Relaxed crystal structures

Ba2Pd(AsO4)2 (C2/m), relaxed in r2SCAN:
{"group": "C2/m", "cell": {"a": 12.477, "b": 5.365, "c": 7.104, "beta": 106.21}, "sites": [["Ba", "4i", 0.3284, 0, 0.2849], ["Pd", "2a", 0, 0, 0], ["As", "4i", 0.3644, 0, 0.7946], ["O", "4i", 0.2336, 0, 0.6441], ["O", "4i", 0.4567, 0, 0.6657], ["O", "8j", 0.1268, 0.2488, 0.0512]]}
